Relaxed structures: Cmcm CaPtO3(010) on R-3m RbTbSe2(0001)

4 cells of CaPtO3(010) on 6 of RbTbSe2(0001), with [001] along [1-100]; the film is strained by +0.6% and −0.8% in the plane and +0.2% along its normal. The learned potential PET-MAD placed the film on the substrate, for up to three pairs of terminations. DFT then relaxed up to 6 Å on each side of the interface, with the rest of the substrate held and the rest of the film rigid, and the same atoms of each slab alone.

The interface (40 Ca, 120 O, 40 Pt, 18 Rb, 36 Se and 18 Tb atoms), relaxed in r2SCAN+rVV10:
272
Lattice="-6.3226 -3.6503 0 6.3226 -10.951 0 0 0 61.44" pbc="T T F"
Rb 2.088 -10.967 6.809
Rb -0.02 -7.317 6.809
Rb -2.127 -3.666 6.809
Se -0.01 -12.174 8.923
Se -2.117 -8.524 8.923
Se 2.114 -8.514 8.914
Se -4.225 -4.873 8.923
Se 0.007 -4.864 8.914
Se -2.101 -1.214 8.914
Tb -0.021 -9.746 10.476
Tb 4.229 -9.729 10.461
Tb -2.128 -6.096 10.476
Tb 2.121 -6.079 10.461
Tb -4.236 -2.446 10.476
Tb 0.014 -2.428 10.461
Se 2.107 -10.951 12.032
Se 0 -7.301 12.032
Se 4.215 -7.301 12.032
Se -2.108 -3.65 12.032
Se 2.107 -3.65 12.032
Se 0 0 12.032
Rb 0 -12.168 14.417
Rb -2.108 -8.518 14.417
Rb 2.107 -8.518 14.417
Rb -4.215 -4.867 14.417
Rb 0 -4.867 14.417
Rb -2.107 -1.217 14.417
Se 0 -9.734 16.802
Se 4.215 -9.734 16.802
Se -2.107 -6.084 16.802
Se 2.108 -6.084 16.802
Se -4.215 -2.434 16.802
Se 0 -2.434 16.802
Tb 2.107 -10.951 18.367
Tb 0 -7.301 18.367
Tb 4.215 -7.301 18.367
Tb -2.108 -3.65 18.367
Tb 2.107 -3.65 18.367
Tb 0 0 18.367
Se 0 -12.168 19.932
Se -2.108 -8.518 19.932
Se 2.107 -8.518 19.932
Se -4.215 -4.867 19.932
Se 0 -4.867 19.932
Se -2.107 -1.217 19.932
Rb 0 -9.734 22.317
Rb 4.215 -9.734 22.317
Rb -2.107 -6.084 22.317
Rb 2.108 -6.084 22.317
Rb -4.215 -2.434 22.317
Rb 0 -2.434 22.317
Se 4.159 -7.288 24.648
Se -0.019 -0.05 24.648
Se 2.156 -10.92 24.683
Se 2.062 -3.674 24.733
Se 0.023 -7.241 24.768
Se -2.047 -3.656 24.768
Tb -0.016 -12.174 26.122
Tb 4.221 -12.154 26.266
Tb -2.104 -8.48 26.252
Tb 2.12 -8.514 26.267
Tb -4.184 -4.877 26.252
Tb -0.003 -4.865 26.43
Se 1.978 -13.382 27.696
Se -0.066 -9.843 27.696
Se 4.321 -9.669 27.864
Se 2.23 -6.085 27.874
Se 0.057 -2.32 27.873
Se -2.177 -6.12 27.953
Rb 2.21 -10.888 29.978
Rb 0.517 -7.798 30.021
Rb -2.282 -2.949 30.02
Ca -0.105 -14.077 30.406
Ca -1.71 -11.297 30.406
Ca -3.248 -8.514 30.531
Ca -4.786 -5.849 30.532
O 1.724 -13.025 31.479
O 4.412 -11.477 31.46
O 0.116 -10.24 31.478
O 2.801 -8.686 31.46
O -1.458 -7.495 31.569
O 1.258 -5.912 31.558
O -3.009 -4.81 31.569
O -0.279 -3.248 31.558
O -0.895 -12.68 31.876
O -2.462 -9.949 31.943
O -5.636 -4.451 31.943
O -4.041 -7.196 32.033
Pt 0.693 -11.763 32.73
Pt 3.835 -9.949 32.715
Pt -0.88 -9.021 32.779
Pt 2.263 -7.202 32.768
Pt -2.446 -6.275 32.826
Pt 0.688 -4.465 32.825
Pt -4.041 -3.546 32.779
Pt -0.895 -1.734 32.768
O 2.266 -10.855 33.562
O 0.692 -8.111 33.601
O -0.879 -5.37 33.642
O -2.467 -2.639 33.601
O 1.188 -13.279 34.017
O 4.906 -11.127 34.002
O -0.372 -10.577 34.018
O 3.35 -8.433 34.003
O -1.941 -7.833 34.074
O 1.78 -5.693 34.071
O -3.543 -5.059 34.075
O 0.171 -2.906 34.072
Ca -0.892 -12.68 35.214
Ca 3.058 -12.215 35.235
Ca -2.469 -9.939 35.225
Ca 1.485 -9.489 35.235
Ca -4.046 -7.2 35.228
Ca -5.63 -4.465 35.225
Ca -0.092 -6.749 35.264
Ca -1.679 -3.999 35.264
O 0.979 -11.601 36.429
O 3.567 -10.101 36.425
O -0.601 -8.863 36.429
O 1.986 -7.363 36.425
O -2.182 -6.125 36.429
O 0.405 -4.626 36.425
O -3.763 -3.387 36.429
O -1.175 -1.888 36.425
O -0.096 -14.046 36.863
O -1.677 -11.308 36.863
O -3.257 -8.57 36.863
O -4.838 -5.833 36.863
Pt 1.482 -13.131 37.696
Pt 4.645 -11.309 37.694
Pt -0.099 -10.393 37.696
Pt 3.064 -8.571 37.694
Pt -1.68 -7.655 37.696
Pt 1.484 -5.833 37.694
Pt -3.26 -4.918 37.696
Pt -0.097 -3.096 37.694
O 3.063 -12.216 38.526
O 1.482 -9.478 38.526
O -0.099 -6.74 38.526
O -1.679 -4.002 38.526
O 0.405 -11.923 38.965
O 4.142 -9.779 38.962
O -1.176 -9.185 38.965
O 2.562 -7.041 38.962
O -2.757 -6.448 38.965
O 0.981 -4.303 38.962
O -4.337 -3.71 38.965
O -0.6 -1.565 38.962
Ca -0.099 -14.045 40.151
Ca -1.679 -11.308 40.151
Ca 2.272 -10.849 40.173
Ca -3.26 -8.57 40.151
Ca 0.691 -8.111 40.173
Ca -4.84 -5.832 40.151
Ca -0.89 -5.374 40.173
Ca -2.47 -2.636 40.173
O 1.77 -12.97 41.362
O 4.357 -11.47 41.359
O 0.189 -10.232 41.362
O 2.777 -8.732 41.359
O -1.392 -7.494 41.362
O 1.196 -5.994 41.359
O -2.972 -4.756 41.362
O -0.385 -3.257 41.359
O -0.886 -12.677 41.797
O -2.467 -9.939 41.797
O -4.048 -7.202 41.797
O -5.628 -4.464 41.797
Pt 0.691 -11.762 42.63
Pt 3.855 -9.94 42.627
Pt -0.889 -9.024 42.63
Pt 2.274 -7.202 42.627
Pt -2.47 -6.286 42.63
Pt 0.693 -4.465 42.627
Pt -4.051 -3.549 42.63
Pt -0.887 -1.727 42.627
O 2.272 -10.847 43.459
O 0.692 -8.109 43.459
O -0.889 -5.371 43.459
O -2.47 -2.634 43.459
O 1.195 -13.292 43.899
O 4.933 -11.148 43.895
O -0.386 -10.554 43.899
O 3.352 -8.41 43.895
O -1.966 -7.816 43.899
O 1.772 -5.672 43.895
O -3.547 -5.079 43.899
O 0.191 -2.934 43.895
Ca -0.889 -12.677 45.084
Ca 3.062 -12.218 45.107
Ca -2.47 -9.939 45.084
Ca 1.481 -9.48 45.107
Ca -4.05 -7.201 45.084
Ca -0.1 -6.742 45.107
Ca -5.631 -4.463 45.084
Ca -1.68 -4.005 45.107
O 0.979 -11.601 46.296
O 3.567 -10.101 46.293
O -0.601 -8.863 46.296
O 1.986 -7.363 46.293
O -2.182 -6.125 46.296
O 0.405 -4.626 46.293
O -3.763 -3.387 46.296
O -1.175 -1.888 46.293
O -0.096 -14.046 46.73
O -1.677 -11.308 46.73
O -3.257 -8.57 46.73
O -4.838 -5.833 46.73
Pt 1.482 -13.131 47.564
Pt 4.645 -11.309 47.561
Pt -0.099 -10.393 47.564
Pt 3.064 -8.571 47.561
Pt -1.68 -7.655 47.564
Pt 1.484 -5.833 47.561
Pt -3.26 -4.918 47.564
Pt -0.097 -3.096 47.561
O 3.063 -12.216 48.393
O 1.482 -9.478 48.393
O -0.099 -6.74 48.393
O -1.679 -4.002 48.393
O 0.405 -11.923 48.832
O 4.142 -9.779 48.829
O -1.176 -9.185 48.832
O 2.562 -7.041 48.829
O -2.757 -6.448 48.832
O 0.981 -4.303 48.829
O -4.337 -3.71 48.832
O -0.6 -1.565 48.829
Ca -0.099 -14.044 50.013
Ca -1.679 -11.306 50.013
Ca -3.26 -8.569 50.013
Ca -4.841 -5.831 50.013
Ca 2.271 -10.849 50.052
Ca 0.69 -8.111 50.052
Ca -0.891 -5.373 50.052
Ca -2.471 -2.636 50.052
O 1.735 -12.981 51.223
O 4.389 -11.454 51.221
O 0.154 -10.243 51.223
O 2.809 -8.716 51.221
O -1.426 -7.506 51.223
O 1.228 -5.979 51.221
O -3.007 -4.768 51.223
O -0.353 -3.241 51.221
O -0.888 -12.674 51.674
O -2.468 -9.937 51.674
O -4.049 -7.199 51.674
O -5.63 -4.461 51.674
Pt 0.65 -11.782 52.501
Pt 3.894 -9.914 52.499
Pt -0.931 -9.045 52.501
Pt 2.314 -7.176 52.499
Pt -2.511 -6.307 52.501
Pt 0.733 -4.439 52.499
Pt -4.092 -3.569 52.501
Pt -0.848 -1.701 52.499
O 2.271 -10.844 53.245
O 0.69 -8.106 53.245
O -0.89 -5.369 53.245
O -2.471 -2.631 53.245
O 1.235 -13.27 53.772
O 4.887 -11.166 53.769
O -0.346 -10.533 53.772
O 3.306 -8.428 53.769
O -1.927 -7.795 53.772
O 1.726 -5.69 53.769
O -3.507 -5.057 53.772
O 0.145 -2.953 53.769
Ca 3.06 -12.214 54.62
Ca 1.479 -9.476 54.62
Ca -0.101 -6.738 54.62
Ca -1.682 -4 54.62

The strained slab of Cmcm CaPtO3(010) alone (40 Ca, 120 O and 40 Pt atoms), relaxed in r2SCAN+rVV10:
200
Lattice="-6.3226 -3.6503 0 6.3226 -10.951 0 0 0 38.4" pbc="T T F"
Ca -0.098 -14.044 7.24
Ca -1.678 -11.306 7.24
Ca -3.259 -8.569 7.24
Ca -4.84 -5.831 7.24
O 1.735 -12.987 8.07
O 4.393 -11.452 8.07
O 0.154 -10.249 8.07
O 2.813 -8.714 8.07
O -1.427 -7.511 8.07
O 1.232 -5.976 8.07
O -3.007 -4.774 8.07
O -0.349 -3.239 8.07
O -0.888 -12.675 8.599
O -2.469 -9.938 8.599
O -4.049 -7.2 8.599
O -5.63 -4.462 8.599
Pt 0.734 -11.74 9.341
Pt 3.813 -9.962 9.341
Pt -0.847 -9.002 9.341
Pt 2.233 -7.224 9.341
Pt -2.428 -6.264 9.341
Pt 0.652 -4.486 9.341
Pt -4.008 -3.526 9.341
Pt -0.929 -1.748 9.341
O 2.274 -10.851 10.173
O 0.693 -8.113 10.173
O -0.888 -5.375 10.173
O -2.468 -2.638 10.173
O 1.225 -13.282 10.613
O 4.904 -11.157 10.612
O -0.356 -10.544 10.613
O 3.323 -8.42 10.612
O -1.937 -7.806 10.613
O 1.742 -5.682 10.612
O -3.518 -5.069 10.613
O 0.162 -2.944 10.612
Ca -0.887 -12.677 11.784
Ca 3.064 -12.22 11.833
Ca -2.467 -9.939 11.784
Ca 1.483 -9.482 11.833
Ca -4.048 -7.201 11.784
Ca -0.098 -6.745 11.833
Ca -5.629 -4.464 11.784
Ca -1.678 -4.007 11.833
O 0.98 -11.601 13
O 3.568 -10.101 12.997
O -0.6 -8.863 13
O 1.987 -7.364 12.997
O -2.181 -6.125 13
O 0.407 -4.626 12.997
O -3.762 -3.388 13
O -1.174 -1.888 12.997
O -0.095 -14.046 13.435
O -1.676 -11.308 13.435
O -3.256 -8.571 13.435
O -4.837 -5.833 13.435
Pt 1.483 -13.131 14.268
Pt 4.646 -11.309 14.265
Pt -0.098 -10.393 14.268
Pt 3.066 -8.571 14.265
Pt -1.678 -7.656 14.268
Pt 1.485 -5.834 14.265
Pt -3.259 -4.918 14.268
Pt -0.096 -3.096 14.265
O 3.064 -12.216 15.097
O 1.483 -9.478 15.097
O -0.097 -6.74 15.097
O -1.678 -4.003 15.097
O 0.406 -11.923 15.536
O 4.144 -9.779 15.533
O -1.175 -9.186 15.536
O 2.563 -7.041 15.533
O -2.756 -6.448 15.536
O 0.982 -4.303 15.533
O -4.336 -3.71 15.536
O -0.598 -1.566 15.533
Ca -0.098 -14.046 16.722
Ca -1.678 -11.308 16.722
Ca 2.273 -10.849 16.745
Ca -3.259 -8.57 16.722
Ca 0.692 -8.112 16.745
Ca -4.839 -5.832 16.722
Ca -0.889 -5.374 16.745
Ca -2.469 -2.636 16.745
O 1.771 -12.97 17.933
O 4.358 -11.47 17.93
O 0.19 -10.232 17.933
O 2.778 -8.732 17.93
O -1.391 -7.494 17.933
O 1.197 -5.995 17.93
O -2.971 -4.757 17.933
O -0.384 -3.257 17.93
O -0.885 -12.677 18.368
O -2.466 -9.94 18.368
O -4.046 -7.202 18.368
O -5.627 -4.464 18.368
Pt 0.693 -11.762 19.201
Pt 3.856 -9.94 19.199
Pt -0.888 -9.024 19.201
Pt 2.275 -7.202 19.199
Pt -2.469 -6.287 19.201
Pt 0.695 -4.465 19.199
Pt -4.05 -3.549 19.201
Pt -0.886 -1.727 19.199
O 2.273 -10.847 20.031
O 0.693 -8.109 20.031
O -0.888 -5.372 20.031
O -2.468 -2.634 20.031
O 1.196 -13.292 20.47
O 4.934 -11.148 20.467
O -0.385 -10.554 20.47
O 3.353 -8.41 20.467
O -1.965 -7.817 20.47
O 1.773 -5.672 20.467
O -3.546 -5.079 20.47
O 0.192 -2.934 20.467
Ca -0.888 -12.677 21.655
Ca 3.063 -12.218 21.678
Ca -2.469 -9.939 21.655
Ca 1.482 -9.48 21.678
Ca -4.049 -7.201 21.655
Ca -0.098 -6.743 21.678
Ca -5.63 -4.463 21.655
Ca -1.679 -4.005 21.678
O 0.98 -11.601 22.867
O 3.568 -10.101 22.864
O -0.6 -8.863 22.867
O 1.987 -7.364 22.864
O -2.181 -6.125 22.867
O 0.407 -4.626 22.864
O -3.762 -3.388 22.867
O -1.174 -1.888 22.864
O -0.095 -14.046 23.302
O -1.676 -11.308 23.302
O -3.256 -8.571 23.302
O -4.837 -5.833 23.302
Pt 1.483 -13.131 24.135
Pt 4.646 -11.309 24.132
Pt -0.098 -10.393 24.135
Pt 3.066 -8.571 24.132
Pt -1.678 -7.656 24.135
Pt 1.485 -5.834 24.132
Pt -3.259 -4.918 24.135
Pt -0.096 -3.096 24.132
O 3.064 -12.216 24.964
O 1.483 -9.478 24.964
O -0.097 -6.74 24.964
O -1.678 -4.003 24.964
O 0.406 -11.923 25.404
O 4.144 -9.779 25.4
O -1.175 -9.186 25.404
O 2.563 -7.041 25.4
O -2.756 -6.448 25.404
O 0.982 -4.303 25.4
O -4.336 -3.71 25.404
O -0.598 -1.566 25.4
Ca -0.098 -14.044 26.584
Ca -1.678 -11.306 26.584
Ca 2.272 -10.849 26.623
Ca -3.259 -8.569 26.584
Ca 0.691 -8.111 26.623
Ca -4.84 -5.831 26.584
Ca -0.89 -5.374 26.623
Ca -2.47 -2.636 26.623
O 1.736 -12.981 27.794
O 4.39 -11.454 27.792
O 0.156 -10.244 27.794
O 2.81 -8.717 27.792
O -1.425 -7.506 27.794
O 1.229 -5.979 27.792
O -3.006 -4.768 27.794
O -0.352 -3.241 27.792
O -0.886 -12.675 28.246
O -2.467 -9.937 28.246
O -4.048 -7.199 28.246
O -5.628 -4.461 28.246
Pt 0.651 -11.783 29.072
Pt 3.895 -9.914 29.071
Pt -0.93 -9.045 29.072
Pt 2.315 -7.177 29.071
Pt -2.51 -6.307 29.072
Pt 0.734 -4.439 29.071
Pt -4.091 -3.569 29.072
Pt -0.847 -1.701 29.071
O 2.272 -10.844 29.816
O 0.692 -8.107 29.816
O -0.889 -5.369 29.816
O -2.47 -2.631 29.816
O 1.236 -13.271 30.343
O 4.888 -11.166 30.34
O -0.345 -10.533 30.343
O 3.307 -8.428 30.34
O -1.926 -7.795 30.343
O 1.727 -5.691 30.34
O -3.506 -5.057 30.343
O 0.146 -2.953 30.34
Ca 3.061 -12.214 31.192
Ca 1.48 -9.476 31.192
Ca -0.1 -6.738 31.192
Ca -1.681 -4 31.192

The interface (40 Ca, 120 O, 40 Pt, 18 Rb, 36 Se and 18 Tb atoms), relaxed in r2SCAN+rVV10:
272
Lattice="-6.3226 -3.6503 0 6.3226 -10.951 0 0 0 61.44" pbc="T T F"
Rb 2.088 -10.967 6.915
Rb -0.02 -7.317 6.915
Rb -2.127 -3.666 6.915
Se -0.01 -12.174 9.029
Se -2.117 -8.524 9.029
Se 2.114 -8.514 9.02
Se -4.225 -4.873 9.029
Se 0.007 -4.864 9.02
Se -2.101 -1.214 9.02
Tb -0.021 -9.746 10.582
Tb 4.229 -9.729 10.567
Tb -2.128 -6.096 10.582
Tb 2.121 -6.079 10.567
Tb -4.236 -2.446 10.582
Tb 0.014 -2.428 10.567
Se 2.107 -10.951 12.138
Se 0 -7.301 12.138
Se 4.215 -7.301 12.138
Se -2.108 -3.65 12.138
Se 2.107 -3.65 12.138
Se 0 0 12.138
Rb 0 -12.168 14.523
Rb -2.108 -8.518 14.523
Rb 2.107 -8.518 14.523
Rb -4.215 -4.867 14.523
Rb 0 -4.867 14.523
Rb -2.107 -1.217 14.523
Se 0 -9.734 16.908
Se 4.215 -9.734 16.908
Se -2.107 -6.084 16.908
Se 2.108 -6.084 16.908
Se -4.215 -2.434 16.908
Se 0 -2.434 16.908
Tb 2.107 -10.951 18.473
Tb 0 -7.301 18.473
Tb 4.215 -7.301 18.473
Tb -2.108 -3.65 18.473
Tb 2.107 -3.65 18.473
Tb 0 0 18.473
Se 0 -12.168 20.038
Se -2.108 -8.518 20.038
Se 2.107 -8.518 20.038
Se -4.215 -4.867 20.038
Se 0 -4.867 20.038
Se -2.107 -1.217 20.038
Rb 0 -9.734 22.423
Rb 4.215 -9.734 22.423
Rb -2.107 -6.084 22.423
Rb 2.108 -6.084 22.423
Rb -4.215 -2.434 22.423
Rb 0 -2.434 22.423
Se 6.265 -10.954 24.762
Se 4.178 -7.325 24.816
Se 2.079 -3.704 24.761
Se -2.048 -3.619 24.803
Se 2.155 -10.902 24.864
Se 0.068 -7.288 24.863
Tb -4.227 -4.878 26.234
Tb 0.012 -12.141 26.336
Tb -2.075 -8.526 26.335
Tb 0.006 -4.857 26.391
Tb -2.093 -1.221 26.392
Tb 2.119 -8.513 26.49
Se -2.226 -6.089 27.771
Se -4.273 -2.541 27.773
Se -0.044 -9.763 27.943
Se 4.343 -9.719 28.017
Se 2.187 -5.982 28.02
Se 0.113 -2.374 28.031
Rb 2.265 -11.3 30.002
Rb -0.22 -7 30.005
Rb -2.16 -3.697 30.023
Ca 1.79 -3.278 30.664
Ca 0.195 -0.514 30.67
Ca 4.942 -8.713 30.799
Ca 3.387 -6.019 30.794
O 0.656 -13.014 31.636
O -2.484 -7.581 31.633
O -4.093 -4.832 31.591
O -0.232 -2.604 31.633
O 4.498 -10.809 31.655
O -0.921 -10.304 31.7
O 2.925 -8.083 31.685
O 1.35 -5.355 31.654
O -1.32 -5.166 32.038
O -3.002 -2.253 32.043
O 1.708 -10.417 32.203
O 0.286 -7.954 32.193
Pt -2.915 -5.986 32.879
Pt 0.182 -4.197 32.899
Pt -4.503 -3.235 32.88
Pt -1.405 -1.448 32.9
Pt 0.238 -11.448 32.96
Pt 3.338 -9.659 32.959
Pt -1.333 -8.725 32.956
Pt 1.766 -6.936 32.956
O 1.788 -3.25 33.72
O 0.22 -0.534 33.72
O 4.966 -8.756 33.757
O 3.363 -5.981 33.756
O -3.414 -4.441 34.116
O -0.906 -2.994 34.139
O 1.334 -12.679 34.164
O 3.851 -11.213 34.174
O -0.279 -9.93 34.214
O 2.281 -8.453 34.21
O -1.852 -7.161 34.161
O 0.677 -5.715 34.172
Ca 1.003 -1.892 35.344
Ca 1.795 -10.564 35.381
Ca 5.752 -10.119 35.361
Ca 0.211 -7.822 35.38
Ca 4.163 -7.368 35.371
Ca -1.371 -5.086 35.365
Ca 2.576 -4.617 35.36
Ca -2.949 -2.352 35.365
O -0.075 -11.636 36.562
O 3.66 -9.486 36.565
O -1.656 -8.899 36.562
O 2.079 -6.748 36.565
O -3.236 -6.161 36.562
O 0.498 -4.01 36.565
O -4.817 -3.423 36.562
O -1.082 -1.273 36.565
O 2.584 -11.931 36.999
O 1.004 -9.193 36.999
O -0.577 -6.456 36.999
O -2.157 -3.718 36.999
Pt 1.003 -12.844 37.83
Pt 4.162 -11.016 37.832
Pt -0.578 -10.107 37.83
Pt 2.582 -8.278 37.832
Pt -2.158 -7.369 37.83
Pt 1.001 -5.54 37.832
Pt -3.739 -4.631 37.83
Pt -0.58 -2.803 37.832
O 5.743 -10.101 38.662
O 4.163 -7.363 38.662
O 2.582 -4.625 38.662
O 1.001 -1.887 38.662
O 0.5 -11.314 39.098
O 3.085 -9.808 39.101
O -1.08 -8.576 39.098
O 1.504 -7.07 39.101
O -2.661 -5.839 39.098
O -0.076 -4.333 39.101
O -4.242 -3.101 39.098
O -1.657 -1.595 39.101
Ca 2.582 -11.931 40.287
Ca 1.001 -9.193 40.287
Ca 4.952 -8.734 40.309
Ca -0.579 -6.455 40.287
Ca 3.371 -5.996 40.309
Ca -2.16 -3.717 40.287
Ca 1.791 -3.259 40.309
Ca 0.21 -0.521 40.309
O 0.715 -13.005 41.495
O 4.45 -10.855 41.498
O -0.866 -10.268 41.495
O 2.869 -8.117 41.498
O -2.446 -7.53 41.495
O 1.289 -5.379 41.498
O -4.027 -4.792 41.495
O -0.292 -2.642 41.498
O 1.794 -10.562 41.933
O 0.214 -7.824 41.933
O -1.367 -5.087 41.933
O -2.948 -2.349 41.933
Pt 0.213 -11.475 42.763
Pt 3.372 -9.647 42.766
Pt -1.368 -8.738 42.763
Pt 1.791 -6.909 42.766
Pt -2.949 -6 42.763
Pt 0.211 -4.172 42.766
Pt -4.529 -3.262 42.763
Pt -1.37 -1.434 42.766
O 4.953 -8.732 43.595
O 3.372 -5.994 43.595
O 1.792 -3.256 43.595
O 0.211 -0.519 43.595
O 1.291 -12.683 44.031
O 3.876 -11.177 44.035
O -0.29 -9.945 44.031
O 2.295 -8.439 44.035
O -1.871 -7.207 44.031
O 0.714 -5.702 44.035
O -3.451 -4.47 44.031
O -0.867 -2.964 44.035
Ca 1.792 -10.562 45.22
Ca 5.742 -10.103 45.243
Ca 0.211 -7.824 45.22
Ca 4.162 -7.365 45.243
Ca -1.37 -5.086 45.22
Ca 2.581 -4.628 45.243
Ca -2.95 -2.348 45.22
Ca 1 -1.89 45.243
O -0.075 -11.636 46.429
O 3.66 -9.486 46.432
O -1.656 -8.899 46.429
O 2.079 -6.748 46.432
O -3.236 -6.161 46.429
O 0.498 -4.01 46.432
O -4.817 -3.423 46.429
O -1.082 -1.273 46.432
O 2.584 -11.931 46.867
O 1.004 -9.193 46.867
O -0.577 -6.456 46.867
O -2.157 -3.718 46.867
Pt 1.003 -12.844 47.697
Pt 4.162 -11.016 47.7
Pt -0.578 -10.107 47.697
Pt 2.582 -8.278 47.7
Pt -2.158 -7.369 47.697
Pt 1.001 -5.54 47.7
Pt -3.739 -4.631 47.697
Pt -0.58 -2.803 47.7
O 5.743 -10.101 48.529
O 4.163 -7.363 48.529
O 2.582 -4.625 48.529
O 1.001 -1.887 48.529
O 0.5 -11.314 48.965
O 3.085 -9.808 48.968
O -1.08 -8.576 48.965
O 1.504 -7.07 48.968
O -2.661 -5.839 48.965
O -0.076 -4.333 48.968
O -4.242 -3.101 48.965
O -1.657 -1.595 48.968
Ca 4.952 -8.733 50.126
Ca 3.372 -5.995 50.126
Ca 1.791 -3.257 50.126
Ca 0.21 -0.52 50.126
Ca 2.582 -11.93 50.198
Ca 1.001 -9.192 50.198
Ca -0.58 -6.454 50.198
Ca -2.16 -3.717 50.198
O 0.665 -13.034 51.378
O 4.497 -10.819 51.379
O -0.916 -10.297 51.378
O 2.916 -8.081 51.379
O -2.497 -7.559 51.378
O 1.336 -5.343 51.379
O -4.077 -4.821 51.378
O -0.245 -2.605 51.379
O 1.795 -10.562 51.852
O 0.214 -7.824 51.852
O -1.366 -5.086 51.852
O -2.947 -2.348 51.852
Pt 0.135 -11.515 52.623
Pt 3.448 -9.599 52.624
Pt -1.446 -8.777 52.623
Pt 1.867 -6.862 52.624
Pt -3.026 -6.039 52.623
Pt 0.286 -4.124 52.624
Pt -4.607 -3.302 52.623
Pt -1.294 -1.386 52.624
O 4.948 -8.725 53.475
O 3.368 -5.987 53.475
O 1.787 -3.249 53.475
O 0.206 -0.511 53.475
O 1.307 -12.662 53.888
O 3.854 -11.19 53.887
O -0.273 -9.924 53.888
O 2.273 -8.452 53.887
O -1.854 -7.186 53.888
O 0.693 -5.714 53.887
O -3.435 -4.449 53.888
O -0.888 -2.976 53.887
Ca 1.792 -10.555 54.536
Ca 0.211 -7.817 54.536
Ca -1.369 -5.079 54.536
Ca -2.95 -2.342 54.536
